Relaxed structures: P-3m1 MgI2(0001) on Immm Sr2PdO3(001)

2 cells of MgI2(0001) on 2 of Sr2PdO3(001), with [11-20] along [010]; the film is strained by −2.2% and −3.9% in the plane and +1.8% along its normal. The learned potential PET-MAD placed the film on the substrate, for up to three pairs of terminations. DFT then relaxed up to 6 Å on each side of the interface, with the rest of the substrate held and the rest of the film rigid, and the same atoms of each slab alone.

The interface (12 I, 6 Mg, 24 O, 8 Pd and 16 Sr atoms), relaxed in r2SCAN+rVV10:
66
Lattice="0 3.9924 0 -7.0367 0 0 0 0 57.6" pbc="T T F"
O -5.276 1.996 6.899
O -1.757 1.996 6.899
Sr -3.522 3.991 7.038
Sr -0.003 3.991 7.038
Pd -5.275 1.994 8.938
Pd -1.757 1.994 8.938
O -5.284 3.991 8.855
O -1.766 3.991 8.855
Sr -3.521 3.992 10.802
Sr -0.003 3.992 10.802
O -5.276 1.995 10.986
O -1.758 1.995 10.986
O -3.518 0 13.265
O 0 0 13.265
Sr -5.277 1.996 13.435
Sr -1.759 1.996 13.435
Pd -3.518 0 15.314
Pd 0 0 15.314
O -3.518 1.996 15.314
O 0 1.996 15.314
Sr -5.277 1.996 17.194
Sr -1.759 1.996 17.194
O -3.518 0 17.363
O 0 0 17.363
O -5.277 1.996 19.655
O -1.759 1.996 19.655
Sr -3.518 0 19.825
Sr 0 0 19.825
O -5.277 0 21.704
O -1.759 0 21.704
Pd -5.277 1.996 21.704
Pd -1.759 1.996 21.704
Sr -3.518 0 23.583
Sr 0 0 23.583
O -5.277 1.996 23.753
O -1.759 1.996 23.753
O -3.538 0.002 26.035
O -0.019 0.001 26.035
Sr -5.256 1.998 26.208
Sr -1.736 1.998 26.209
Pd -3.559 0.003 28.097
Pd -0.045 0.002 28.097
O -6.928 1.998 28.128
O -3.391 2 28.133
Sr -5.249 2.004 29.953
Sr -1.731 1.995 29.981
O -3.541 0.004 30.136
O -0.029 0.002 30.136
I -5.357 1.626 33.434
I -1.842 3.638 33.386
Mg -0.669 1.648 35.124
Mg -4.157 3.62 35.126
I -2.993 1.629 36.84
I -6.512 3.64 36.828
I -5.321 1.643 40.412
I -1.802 3.639 40.412
Mg -0.626 1.644 42.12
Mg -4.145 3.64 42.12
I -2.969 1.643 43.826
I -6.487 3.639 43.826
I -5.307 1.638 47.358
I -1.789 3.634 47.358
Mg -0.613 1.638 49.057
Mg -4.131 3.634 49.057
I -2.953 1.638 50.755
I -6.471 3.634 50.755

The strained slab of P-3m1 MgI2(0001) alone (12 I and 6 Mg atoms), relaxed in r2SCAN+rVV10:
18
Lattice="0 3.9924 0 -7.0367 0 0 0 0 30.72" pbc="T T F"
I -5.357 1.649 6.724
I -1.838 3.645 6.724
Mg -0.66 1.65 8.426
Mg -4.179 3.646 8.425
I -3.002 1.649 10.128
I -6.519 3.645 10.128
I -5.329 1.652 13.653
I -1.811 3.648 13.653
Mg -0.635 1.653 15.36
Mg -4.153 3.649 15.36
I -2.977 1.652 17.067
I -6.496 3.648 17.067
I -5.316 1.647 20.599
I -1.797 3.643 20.599
Mg -0.621 1.647 22.298
Mg -4.139 3.643 22.298
I -2.961 1.647 23.996
I -6.479 3.643 23.996
